Relaxed point defects in ZnN6 (P21/c)

Each is one defect in a periodic cell, named by the atoms that it adds and removes. Nearby atoms may have rearranged, and its site needn't be the most stable one. Unless it was free, the lattice is the bulk crystal's, which may come from another functional.

Cu in place of one Zn atom (CuN96Zn15, charge -1), loosely relaxed in r2SCAN+rVV10:
112
Lattice="-6.1083 0 6.7497 -7.6254 0 -6.8129 0 -16.0526 0" pbc="T T T"
N -7.31 -3.86 -5.848
N -7.593 -0.73 -5.415
N -7.23 -4.802 -5.203
N -5.88 -12.738 -4.926
N -9.051 -8.614 -4.677
N -5.629 -8.643 -4.625
N -7.173 -5.817 -4.522
N -7.106 -1.103 -4.402
N -9.295 -11.703 -4.314
N -5.746 -11.842 -4.21
Zn -8.907 -6.661 -4.091
Zn -5.453 -6.676 -4.087
N -10.159 -1.534 -3.616
N -6.631 -1.431 -3.385
N -4.391 -14.507 -3.186
N -7.887 -14.119 -3.064
Zn -9.05 -9.512 -2.873
Zn -5.629 -9.464 -2.786
N -5.157 -4.26 -2.395
N -8.706 -4.249 -2.412
N -3.9 -10.254 -2.269
N -10.791 -10.223 -2.27
N -8.926 -7.513 -2.271
N -10.818 -14.918 -2.222
N -3.966 -14.949 -2.213
N -7.44 -14.697 -2.179
N -7.344 -10.254 -2.247
N -5.435 -7.48 -2.242
N -8.619 -3.27 -1.817
N -5.046 -3.287 -1.794
N -12.04 -3.184 -1.784
N -10.714 -11.254 -1.619
N -3.839 -11.282 -1.613
N -7.273 -11.207 -1.484
N -10.393 -15.396 -1.193
N -3.518 -15.411 -1.187
N -6.961 -15.303 -1.239
N -8.474 -7.067 -1.24
N -4.987 -7.006 -1.222
N -11.907 -6.917 -1.234
N -1.574 -6.901 -1.199
N -8.522 -2.236 -1.179
N -11.964 -2.142 -1.155
Zn -6.752 -1.237 -1.164
N -4.996 -2.255 -1.149
N -1.577 -2.151 -1.12
N -10.603 -12.21 -0.997
N -3.755 -12.239 -0.988
N -7.173 -12.079 -0.748
Zn -10.212 -1.309 -0.728
Zn -3.325 -1.317 -0.683
N -8.051 -6.647 -0.255
N -11.483 -6.47 -0.263
N -4.566 -6.557 -0.25
N -1.17 -6.436 -0.228
Cu -0.042 -13.823 0.016
N -2.268 -9.558 0.143
N -12.619 -9.603 0.155
N -5.693 -9.573 0.221
N -9.182 -9.662 0.253
N -6.616 -4.022 0.633
Zn -6.944 -14.805 0.74
Zn -10.468 -14.681 0.717
Zn -3.412 -14.629 0.696
N -10.044 -3.83 0.921
N -3.111 -3.809 0.945
N -6.728 -0.732 0.928
N -8.681 -13.871 1.122
N -5.216 -13.858 1.128
N -12.128 -13.694 1.084
N -1.792 -13.587 1.07
N -12.191 -9.131 1.113
N -1.861 -9.091 1.111
N -8.757 -9.168 1.2
N -5.276 -9.103 1.183
N -10.254 -0.601 1.168
N -3.263 -0.542 1.184
N -6.504 -4.876 1.388
N -9.93 -4.787 1.541
N -3.039 -4.756 1.586
N -8.567 -12.886 1.831
N -5.167 -12.836 1.789
N -1.765 -12.621 1.804
N -6.289 -1.302 1.903
N -8.303 -8.649 2.198
N -4.825 -8.606 2.193
N -9.844 -5.814 2.199
N -6.422 -5.8 2.187
N -9.771 -1.089 2.167
N -2.886 -1.047 2.217
N -2.986 -5.77 2.266
N -5.085 -11.874 2.413
N -8.425 -11.959 2.495
Zn -8.126 -6.677 2.636
Zn -4.712 -6.627 2.685
N -5.878 -1.844 2.833
N -9.32 -1.559 3.115
N -7.074 -14.945 3.373
N -3.586 -14.458 3.613
Zn -8.3 -9.37 4.086
Zn -4.858 -9.357 4.067
N -7.829 -4.132 4.341
N -6.64 -15.218 4.41
N -4.497 -4.162 4.434
N -6.576 -10.24 4.468
N -8.115 -7.395 4.532
N -4.74 -7.386 4.56
N -6.477 -11.338 4.991
N -7.742 -3.174 4.969
N -6.203 -15.438 5.518
N -6.33 -12.377 5.465
Zn -6.011 -1.232 6.263

Cu in place of one Zn atom (CuN96Zn15, charge +1), loosely relaxed in r2SCAN+rVV10:
112
Lattice="-6.1083 0 6.7497 -7.6254 0 -6.8129 0 -16.0526 0" pbc="T T T"
N -7.388 -3.917 -5.962
N -7.625 -0.904 -5.471
Cu -8.192 -15.11 -5.255
N -7.25 -4.823 -5.268
N -6.017 -11.869 -5.138
N -9.028 -8.581 -4.635
N -7.15 -5.793 -4.565
N -9.223 -11.66 -4.492
N -5.624 -8.579 -4.547
N -7.083 -1.372 -4.478
N -5.638 -11.891 -4.094
Zn -8.895 -6.655 -4.049
Zn -5.414 -6.637 -4.026
N -10.168 -1.627 -3.694
N -6.579 -1.809 -3.545
N -7.545 -14.641 -3.371
N -4.289 -14.497 -3.267
Zn -9.058 -9.437 -2.81
Zn -5.635 -9.341 -2.639
N -8.627 -4.292 -2.49
N -5.178 -4.276 -2.374
N -10.816 -15.137 -2.309
N -7.242 -15.089 -2.349
N -3.98 -14.95 -2.254
N -10.781 -10.259 -2.311
N -7.338 -10.292 -2.311
N -3.904 -10.198 -2.254
N -8.859 -7.476 -2.225
N -5.493 -7.389 -2.167
N -8.542 -3.348 -1.844
N -5.085 -3.312 -1.761
N -10.695 -11.322 -1.723
N -7.257 -11.345 -1.698
N -3.817 -11.224 -1.597
N -10.137 -15.586 -1.403
N -6.924 -15.535 -1.278
N -11.866 -6.822 -1.335
N -1.585 -6.806 -1.295
N -3.635 -15.437 -1.201
N -10.575 -12.322 -1.171
N -8.441 -7.003 -1.192
N -11.959 -2.315 -1.188
N -8.484 -2.335 -1.166
N -1.619 -2.256 -1.189
N -7.144 -12.335 -1.133
N -5.011 -6.939 -1.149
N -5.027 -2.275 -1.12
N -3.712 -12.186 -0.981
Zn -10.221 -1.488 -0.744
Zn -3.328 -1.347 -0.735
Zn -6.774 -1.485 -0.641
N -11.483 -6.302 -0.383
N -1.149 -6.323 -0.347
N -8.042 -6.544 -0.215
N -4.564 -6.504 -0.185
N -13.121 -14.442 0.072
N -12.585 -9.366 0.144
N -9.163 -9.689 0.204
N -5.736 -9.663 0.218
N -2.313 -9.399 0.157
N -12.041 -14.251 0.329
Zn -10.089 -14.777 0.433
Zn -6.865 -14.661 0.543
Zn -3.55 -14.651 0.645
N -6.577 -3.773 0.92
N -3.089 -3.843 0.878
N -8.57 -13.795 1.043
N -10.074 -3.727 0.998
N -5.242 -13.776 1.118
N -8.755 -9.171 1.146
N -12.174 -8.978 1.145
N -1.873 -8.997 1.14
N -10.224 -0.619 1.094
N -6.809 -0.562 1.141
N -3.321 -0.597 1.14
N -5.314 -9.171 1.169
N -1.963 -13.781 1.344
N -2.998 -4.784 1.527
N -6.468 -4.742 1.524
N -9.957 -4.718 1.564
N -8.573 -12.795 1.744
N -1.808 -12.686 1.844
N -5.174 -12.811 1.863
N -8.316 -8.636 2.141
N -9.778 -1.046 2.141
N -4.863 -8.658 2.169
N -9.854 -5.772 2.167
N -6.392 -5.772 2.172
N -2.942 -5.791 2.212
N -2.93 -1.127 2.157
N -6.319 -1.029 2.155
N -8.543 -11.868 2.414
Zn -8.118 -6.669 2.526
N -5.072 -11.916 2.57
Zn -4.679 -6.684 2.561
N -5.872 -1.466 3.115
N -9.373 -1.45 3.135
N -3.823 -14.71 3.645
N -7.106 -14.458 3.714
N -7.971 -4.015 3.99
N -4.485 -4.045 4.01
Zn -8.31 -9.29 4.061
Zn -4.865 -9.344 4.089
N -6.602 -10.166 4.492
N -4.65 -7.365 4.475
N -8.167 -7.314 4.461
N -7.001 -15.183 4.55
N -7.837 -3.178 4.759
N -4.393 -3.217 4.794
N -6.602 -11.147 5.225
N -6.605 -12.063 5.911
Zn -6.063 -2.125 6.568

Cu in place of one Zn atom (CuN96Zn15, charge +3), loosely relaxed in r2SCAN+rVV10:
112
Lattice="-6.1083 0 6.7497 -7.6254 0 -6.8129 0 -16.0526 0" pbc="T T T"
N -7.48 -3.899 -5.816
N -7.595 -0.914 -5.408
N -7.295 -4.833 -5.174
Cu -8.786 -15.466 -5.133
N -5.575 -8.556 -4.553
N -9.035 -8.652 -4.506
N -7.163 -5.826 -4.508
N -6.961 -1.309 -4.435
N -8.989 -11.934 -4.299
N -5.528 -11.686 -4.178
Zn -8.914 -6.691 -4.005
Zn -5.403 -6.612 -3.989
N -6.357 -1.7 -3.542
N -7.966 -14.786 -3.43
N -4.584 -14.651 -3.402
Zn -5.612 -9.316 -2.668
Zn -9.015 -9.393 -2.594
N -8.588 -4.295 -2.491
N -11.009 -15.277 -2.394
N -7.517 -15.163 -2.425
N -4.19 -14.985 -2.378
N -10.73 -10.329 -2.285
N -7.274 -10.268 -2.251
N -3.821 -10.138 -2.241
N -5.046 -4.221 -2.156
N -8.849 -7.437 -2.148
N -5.454 -7.395 -2.142
N -8.508 -3.326 -1.885
N -10.685 -11.432 -1.768
N -7.196 -11.394 -1.787
N -3.707 -11.233 -1.766
N -4.977 -3.222 -1.602
N -10.329 -15.679 -1.465
N -7.06 -15.505 -1.379
N -7.104 -12.458 -1.372
N -3.561 -12.3 -1.359
N -3.768 -15.312 -1.278
N -10.618 -12.479 -1.302
N -11.868 -6.803 -1.292
N -8.47 -2.275 -1.257
N -1.555 -6.828 -1.225
N -1.599 -2.182 -1.198
N -5.001 -6.982 -1.095
N -8.459 -6.908 -1.13
N -11.984 -2.417 -1.117
N -4.96 -2.144 -1.017
Zn -3.26 -1.151 -0.805
Zn -10.253 -1.563 -0.728
Zn -6.788 -1.497 -0.592
N -11.541 -6.257 -0.334
N -8.093 -6.393 -0.171
N -1.145 -6.387 -0.247
N -4.58 -6.589 -0.102
Zn -3.608 -13.804 -0.004
N -12.518 -9.369 0.141
N -13.199 -14.483 0.176
N -9.077 -9.598 0.181
Zn -10.083 -14.772 0.282
N -5.57 -9.852 0.292
N -2.264 -9.579 0.308
N -12.129 -14.318 0.417
Zn -6.863 -14.59 0.48
N -3.072 -3.965 0.766
N -8.604 -13.754 0.936
N -6.546 -3.729 0.947
N -5.303 -13.509 0.955
N -10.035 -3.697 0.982
N -10.123 -0.594 1.034
N -8.696 -9.086 1.138
N -12.119 -8.963 1.141
N -6.704 -0.455 1.092
N -2.744 -0.538 1.119
N -5.249 -9.283 1.24
N -2.112 -13.807 1.27
N -1.853 -9.125 1.282
N -11.895 -11.854 1.504
N -2.995 -4.855 1.486
N -6.446 -4.702 1.546
N -8.612 -12.755 1.64
N -9.949 -4.669 1.584
N -5.22 -12.774 1.929
N -1.751 -12.824 1.904
N -8.288 -8.552 2.147
N -2.826 -1.286 2.088
N -9.696 -0.99 2.1
N -6.268 -0.921 2.135
N -4.901 -8.693 2.24
N -2.953 -5.812 2.243
N -9.867 -5.704 2.222
N -6.388 -5.736 2.19
N -8.579 -11.83 2.313
Zn -4.704 -6.698 2.589
Zn -8.132 -6.568 2.595
N -5.097 -12.091 2.841
N -2.888 -1.959 3.016
N -9.316 -1.362 3.116
N -5.876 -1.366 3.115
N -4.006 -14.909 3.527
N -7.183 -14.413 3.617
Zn -8.194 -9.239 4.026
N -7.965 -3.934 3.975
N -4.567 -4.15 4.09
Zn -4.794 -9.354 4.172
N -7.113 -15.013 4.55
N -4.597 -7.373 4.511
N -8.114 -7.297 4.498
N -6.557 -10.173 4.552
N -7.826 -3.1 4.744
N -4.453 -3.321 4.87
N -6.577 -11.126 5.318
N -6.583 -12.013 6.043
Zn -6.082 -2.187 6.621

Cu in place of one Zn atom (CuN96Zn15, atomic moments summing to 0.7 μB), loosely relaxed in r2SCAN+rVV10:
112
Lattice="-6.1083 0 6.7497 -7.6254 0 -6.8129 0 -16.0526 0" pbc="T T T"
N -7.392 -3.91 -6.03
N -7.732 -0.905 -5.375
N -7.258 -4.78 -5.291
Cu -8.05 -14.979 -5.222
N -9.011 -8.529 -4.677
N -9.235 -11.587 -4.481
N -5.641 -8.563 -4.547
N -7.16 -5.723 -4.547
N -7.206 -1.398 -4.393
N -5.581 -11.932 -4.095
Zn -8.894 -6.605 -4.013
Zn -5.429 -6.611 -4.032
N -10.216 -1.81 -3.707
N -7.454 -14.512 -3.392
N -6.703 -1.824 -3.446
N -4.217 -14.373 -3.125
Zn -9.034 -9.475 -2.912
Zn -5.628 -9.334 -2.658
N -10.709 -15.222 -2.401
N -7.172 -14.991 -2.379
N -8.668 -4.356 -2.369
N -5.171 -4.273 -2.388
N -7.324 -10.286 -2.331
N -10.756 -10.22 -2.32
N -3.908 -10.195 -2.254
N -8.835 -7.502 -2.235
N -5.495 -7.372 -2.173
N -3.92 -14.866 -2.129
N -12.034 -3.194 -1.922
N -10.601 -11.329 -1.827
N -8.58 -3.382 -1.769
N -5.063 -3.298 -1.792
N -7.249 -11.308 -1.666
N -9.986 -15.59 -1.494
N -3.844 -11.19 -1.546
N -10.391 -12.36 -1.374
N -6.867 -15.48 -1.317
N -11.871 -6.864 -1.286
N -1.586 -6.815 -1.3
N -8.43 -7.056 -1.186
N -5.01 -6.929 -1.154
N -5.005 -2.257 -1.163
N -11.976 -2.223 -1.174
N -1.614 -2.214 -1.187
N -3.587 -15.392 -1.09
N -8.508 -2.344 -1.135
N -7.143 -12.261 -1.039
N -3.766 -12.12 -0.881
Zn -6.776 -1.41 -0.818
Zn -3.325 -1.294 -0.753
Zn -10.215 -1.407 -0.732
N -12.077 -14.197 -0.292
N -11.485 -6.367 -0.322
N -1.147 -6.346 -0.345
N -8.04 -6.625 -0.193
N -4.559 -6.506 -0.186
N -13.179 -14.452 -0.012
N -2.344 -9.342 0.137
N -9.17 -9.73 0.225
N -5.747 -9.612 0.217
N -12.594 -9.425 0.17
Zn -10.288 -14.637 0.381
Zn -6.924 -14.702 0.538
Zn -3.557 -14.73 0.835
N -6.568 -3.888 0.782
N -3.112 -3.892 0.808
N -10.095 -3.713 1.01
N -8.622 -13.846 1.056
N -1.88 -8.942 1.108
N -6.808 -0.616 1.05
N -10.293 -0.545 1.091
N -5.292 -13.823 1.158
N -8.762 -9.205 1.163
N -5.322 -9.145 1.179
N -12.186 -9.003 1.158
N -3.342 -0.681 1.174
N -2.012 -13.745 1.463
N -6.466 -4.803 1.465
N -3.022 -4.793 1.51
N -11.793 -12.036 1.552
N -9.962 -4.704 1.573
N -8.564 -12.847 1.754
N -5.212 -12.842 1.878
N -1.859 -12.634 1.908
N -6.356 -1.132 2.055
N -9.815 -0.948 2.13
N -8.322 -8.657 2.152
N -4.868 -8.652 2.188
N -9.853 -5.759 2.174
N -6.398 -5.784 2.188
N -2.962 -5.766 2.245
N -2.961 -1.257 2.169
N -8.498 -11.922 2.428
Zn -8.13 -6.685 2.514
N -5.085 -11.928 2.559
Zn -4.687 -6.678 2.623
N -5.939 -1.626 3.003
N -9.375 -1.32 3.128
N -3.764 -14.857 3.558
N -7.065 -14.544 3.711
N -7.972 -3.999 4.025
Zn -4.862 -9.387 4.095
Zn -8.307 -9.313 4.064
N -4.496 -4.094 4.188
N -6.927 -15.28 4.535
N -6.606 -10.172 4.511
N -4.66 -7.387 4.517
N -8.17 -7.317 4.455
N -7.834 -3.146 4.776
N -6.631 -11.116 5.295
N -6.655 -11.989 6.033
Zn -6.074 -1.991 6.599

Cu in place of one Zn atom (CuN96Zn15, charge +2, atomic moments summing to 0.9 μB), loosely relaxed in r2SCAN+rVV10:
112
Lattice="-6.1083 0 6.7497 -7.6254 0 -6.8129 0 -16.0526 0" pbc="T T T"
N -7.479 -3.908 -5.824
N -7.582 -0.917 -5.418
Cu -8.795 -15.45 -5.163
N -7.292 -4.841 -5.181
N -5.567 -8.559 -4.551
N -9.02 -8.656 -4.512
N -7.158 -5.831 -4.514
N -6.945 -1.315 -4.45
N -8.983 -11.895 -4.306
N -5.531 -11.686 -4.178
Zn -8.919 -6.698 -4.017
Zn -5.392 -6.614 -3.999
N -6.348 -1.707 -3.553
N -7.958 -14.821 -3.417
N -4.58 -14.659 -3.396
Zn -5.617 -9.3 -2.66
Zn -9.029 -9.391 -2.605
N -8.577 -4.291 -2.489
N -11.016 -15.271 -2.398
N -7.513 -15.172 -2.404
N -4.186 -14.993 -2.37
N -10.736 -10.335 -2.276
N -7.277 -10.261 -2.25
N -3.828 -10.139 -2.242
N -8.851 -7.439 -2.154
N -5.052 -4.215 -2.161
N -5.465 -7.383 -2.145
N -8.5 -3.324 -1.881
N -10.687 -11.435 -1.757
N -7.198 -11.386 -1.786
N -3.717 -11.235 -1.769
N -4.982 -3.216 -1.606
N -10.338 -15.677 -1.47
N -7.055 -15.512 -1.355
N -7.106 -12.45 -1.369
N -3.574 -12.305 -1.367
N -3.763 -15.314 -1.27
N -10.618 -12.481 -1.287
N -11.863 -6.809 -1.291
N -8.466 -2.274 -1.25
N -1.562 -6.83 -1.23
N -1.603 -2.178 -1.193
N -5.002 -6.972 -1.101
N -8.453 -6.913 -1.138
N -11.987 -2.429 -1.121
N -4.962 -2.14 -1.02
Zn -10.258 -1.57 -0.74
Zn -3.266 -1.159 -0.744
Zn -6.784 -1.487 -0.589
N -1.138 -6.392 -0.256
N -11.521 -6.266 -0.336
N -8.076 -6.4 -0.182
N -4.572 -6.579 -0.113
Zn -3.599 -13.801 0.007
N -13.2 -14.485 0.174
N -9.095 -9.602 0.186
N -12.532 -9.371 0.152
Zn -10.083 -14.772 0.271
N -5.585 -9.845 0.293
N -2.271 -9.573 0.306
N -12.131 -14.318 0.42
Zn -6.864 -14.599 0.481
N -3.073 -3.967 0.756
N -8.607 -13.756 0.941
N -6.546 -3.731 0.95
N -5.308 -13.506 0.951
N -10.033 -3.699 0.975
N -10.125 -0.594 1.026
N -8.703 -9.091 1.139
N -12.122 -8.965 1.146
N -2.76 -0.553 1.146
N -6.716 -0.459 1.109
N -5.249 -9.28 1.239
N -2.109 -13.77 1.27
N -1.85 -9.124 1.278
N -11.9 -11.852 1.504
N -2.992 -4.853 1.479
N -6.447 -4.705 1.548
N -8.617 -12.756 1.643
N -9.946 -4.671 1.577
N -5.224 -12.771 1.927
N -1.746 -12.785 1.897
N -8.286 -8.558 2.144
N -2.818 -1.298 2.117
N -9.69 -0.988 2.089
N -6.274 -0.925 2.147
N -4.887 -8.694 2.235
N -2.948 -5.806 2.24
N -9.861 -5.703 2.217
N -6.385 -5.739 2.189
N -8.583 -11.831 2.316
Zn -4.694 -6.7 2.593
Zn -8.125 -6.578 2.588
N -5.099 -12.089 2.838
N -2.851 -1.964 3.052
N -9.302 -1.356 3.104
N -5.877 -1.368 3.127
N -4.013 -14.9 3.524
N -7.188 -14.41 3.614
Zn -8.195 -9.23 4.03
N -7.972 -3.928 3.978
N -4.573 -4.159 4.084
Zn -4.798 -9.345 4.168
N -7.116 -15.011 4.546
N -6.561 -10.177 4.546
N -4.604 -7.375 4.515
N -8.134 -7.293 4.497
N -7.833 -3.094 4.748
N -4.456 -3.332 4.865
N -6.577 -11.13 5.31
N -6.575 -12.021 6.03
Zn -6.079 -2.187 6.627

Cu in place of one Zn atom (CuN96Zn15, charge -3), loosely relaxed in r2SCAN+rVV10:
112
Lattice="-6.1083 0 6.7497 -7.6254 0 -6.8129 0 -16.0526 0" pbc="T T T"
N -7.341 -3.707 -5.65
N -7.579 -0.615 -5.449
N -7.276 -4.722 -5.107
N -5.912 -12.846 -4.851
N -5.753 -8.945 -4.815
N -9.07 -8.624 -4.652
N -7.186 -5.79 -4.535
N -9.262 -11.721 -4.359
N -7.115 -0.973 -4.422
Zn -8.886 -6.671 -4.096
N -5.792 -12.041 -4.036
N -10.128 -1.627 -3.68
N -6.657 -1.287 -3.394
N -4.406 -14.498 -3.145
N -7.932 -14.119 -3.021
Zn -5.629 -9.427 -2.927
Zn -9.091 -9.488 -2.827
N -5.377 -7.46 -2.599
N -5.21 -4.08 -2.566
N -8.706 -4.284 -2.353
N -10.798 -15.067 -2.251
N -8.929 -7.503 -2.256
N -3.952 -14.933 -2.183
N -10.789 -10.301 -2.25
N -7.335 -10.202 -2.219
N -3.935 -10.22 -2.229
N -7.473 -14.682 -2.132
N -5.084 -3.162 -1.893
N -12.034 -3.124 -1.881
N -8.606 -3.292 -1.785
N -10.661 -11.362 -1.672
N -3.878 -11.237 -1.564
N -4.953 -6.971 -1.58
N -7.231 -11.145 -1.454
N -10.379 -15.509 -1.205
N -3.469 -15.399 -1.176
N -6.983 -15.276 -1.191
N -8.441 -7.085 -1.231
N -1.541 -6.871 -1.204
N -11.743 -6.37 -1.176
N -8.51 -2.239 -1.177
N -5.021 -2.173 -1.173
Zn -6.781 -1.208 -1.152
N -10.549 -12.369 -1.123
N -11.954 -2.164 -1.124
N -1.579 -2.167 -1.096
N -3.795 -12.191 -0.932
N -7.105 -12.02 -0.723
Zn -3.323 -1.319 -0.72
N -4.545 -6.485 -0.61
Zn -10.204 -1.427 -0.589
N -7.987 -6.689 -0.251
N -1.215 -6.368 -0.223
N -11.365 -6.197 -0.052
N -12.752 -9.944 -0.004
N -9.156 -9.707 0.24
N -2.348 -9.498 0.164
N -5.747 -9.502 0.493
Zn -10.467 -14.625 0.614
N -6.51 -4.092 0.577
Zn -3.375 -14.642 0.712
Zn -6.94 -14.798 0.81
N -3.185 -3.885 0.902
N -6.785 -0.741 0.946
N -1.751 -13.615 1.038
N -8.686 -13.868 1.105
N -5.189 -13.926 1.127
N -12.144 -13.723 1.058
N -12.364 -9.733 1.11
N -1.912 -9.068 1.137
N -9.912 -3.627 1.148
N -8.803 -9.187 1.202
N -3.276 -0.58 1.163
N -10.237 -0.542 1.207
N -6.43 -4.931 1.356
N -5.317 -9.053 1.47
N -3.084 -4.826 1.553
N -9.817 -4.654 1.665
N -8.609 -12.879 1.816
N -5.139 -12.898 1.793
N -1.732 -12.644 1.767
Zn -11.549 -6.954 1.812
N -6.335 -1.303 1.918
N -8.441 -8.639 2.22
N -6.378 -5.833 2.176
N -3.002 -5.827 2.24
N -9.787 -5.728 2.224
N -2.875 -1.117 2.172
N -9.745 -0.973 2.225
N -5.056 -11.939 2.413
N -8.507 -11.953 2.485
N -4.865 -8.61 2.499
Zn -8.122 -6.676 2.614
Zn -4.706 -6.667 2.897
N -5.917 -1.83 2.854
N -9.28 -1.39 3.19
N -7.086 -14.961 3.344
N -3.562 -14.635 3.569
Zn -8.302 -9.361 4.109
N -4.499 -4.012 4.214
N -7.817 -4.128 4.333
N -6.639 -15.264 4.37
N -6.614 -10.297 4.441
N -7.985 -7.4 4.51
N -4.621 -7.144 4.794
N -6.547 -11.428 4.858
Zn -4.867 -9.123 4.98
N -7.739 -3.182 4.977
N -6.404 -12.523 5.212
N -6.193 -15.489 5.467
Zn -6.011 -1.274 6.279
Cu -6.105 -13.794 6.678

Ag in place of one Zn atom (AgN96Zn15, charge -1), loosely relaxed in r2SCAN+rVV10:
112
Lattice="-6.1083 0 6.7497 -7.6254 0 -6.8129 0 -16.0526 0" pbc="T T T"
Ag -7.752 -14.583 -6.014
N -7.323 -3.91 -5.961
N -7.55 -0.831 -5.521
N -7.233 -4.814 -5.264
N -5.719 -12.581 -4.848
N -9.036 -8.61 -4.698
N -5.633 -8.617 -4.682
N -7.168 -5.791 -4.532
N -7.092 -1.248 -4.495
N -9.243 -11.611 -4.211
N -5.686 -11.645 -4.169
Zn -8.895 -6.666 -4.12
Zn -5.45 -6.672 -4.112
N -10.118 -1.52 -3.61
N -6.658 -1.609 -3.48
N -4.323 -14.482 -3.153
N -7.862 -14.32 -3.117
Zn -9.068 -9.509 -2.9
Zn -5.628 -9.514 -2.883
N -8.714 -4.209 -2.449
N -5.165 -4.239 -2.39
N -10.799 -10.204 -2.259
N -3.901 -10.231 -2.262
N -8.935 -7.496 -2.294
N -5.43 -7.506 -2.286
N -10.857 -14.944 -2.208
N -3.92 -14.943 -2.181
N -7.419 -14.846 -2.195
N -7.353 -10.189 -2.219
N -11.979 -3.255 -1.859
N -8.609 -3.253 -1.823
N -5.065 -3.271 -1.782
N -10.701 -11.254 -1.643
N -3.86 -11.268 -1.618
N -7.28 -11.212 -1.556
N -8.481 -7.04 -1.269
N -4.991 -7.046 -1.257
N -11.901 -6.902 -1.262
N -10.39 -15.413 -1.191
N -6.947 -15.384 -1.213
N -3.493 -15.421 -1.152
N -1.569 -6.903 -1.215
N -11.907 -2.247 -1.176
N -8.515 -2.236 -1.156
N -10.56 -12.229 -1.058
N -5.008 -2.239 -1.133
N -1.616 -2.248 -1.131
N -3.812 -12.232 -1.001
N -7.178 -12.154 -0.912
Zn -6.763 -1.307 -0.943
Zn -10.22 -1.322 -0.712
Zn -3.309 -1.328 -0.673
N -8.06 -6.607 -0.289
N -4.577 -6.611 -0.274
N -11.466 -6.442 -0.301
N -1.158 -6.439 -0.246
N -12.65 -9.561 0.104
N -2.281 -9.562 0.137
N -9.198 -9.647 0.239
N -5.712 -9.636 0.248
Zn -6.946 -14.773 0.748
Zn -10.385 -14.641 0.682
Zn -3.493 -14.633 0.713
N -6.595 -3.937 0.744
N -10.022 -3.81 0.92
N -3.151 -3.808 0.948
N -6.752 -0.695 1.045
N -8.633 -13.825 1.105
N -5.259 -13.831 1.134
N -12.208 -9.094 1.057
N -1.86 -9.09 1.098
N -11.899 -13.555 1.199
N -2.039 -13.471 1.218
N -8.772 -9.153 1.185
N -5.285 -9.149 1.196
N -10.222 -0.571 1.171
N -3.287 -0.552 1.202
N -6.489 -4.845 1.434
N -9.92 -4.769 1.539
N -3.054 -4.768 1.568
N -8.542 -12.823 1.793
N -5.178 -12.821 1.811
N -1.873 -12.518 1.93
N -6.312 -1.23 2.04
N -8.318 -8.638 2.185
N -4.821 -8.642 2.197
N -9.844 -5.796 2.195
N -6.411 -5.82 2.167
N -2.98 -5.793 2.226
N -9.769 -1.065 2.181
N -2.878 -1.046 2.229
N -8.432 -11.881 2.439
N -5.052 -11.873 2.445
Zn -8.128 -6.675 2.623
Zn -4.698 -6.675 2.644
N -5.901 -1.749 2.981
N -9.346 -1.537 3.141
N -7.07 -14.735 3.448
N -3.667 -14.497 3.641
Zn -8.301 -9.372 4.07
Zn -4.878 -9.37 4.084
N -7.901 -4.174 4.255
N -4.458 -4.197 4.308
N -6.606 -15.187 4.409
N -6.591 -10.251 4.452
N -8.116 -7.393 4.519
N -4.745 -7.384 4.544
N -7.805 -3.243 4.92
N -6.532 -11.309 5.064
N -6.116 -15.599 5.427
N -6.453 -12.298 5.636
Zn -6.002 -1.388 6.14
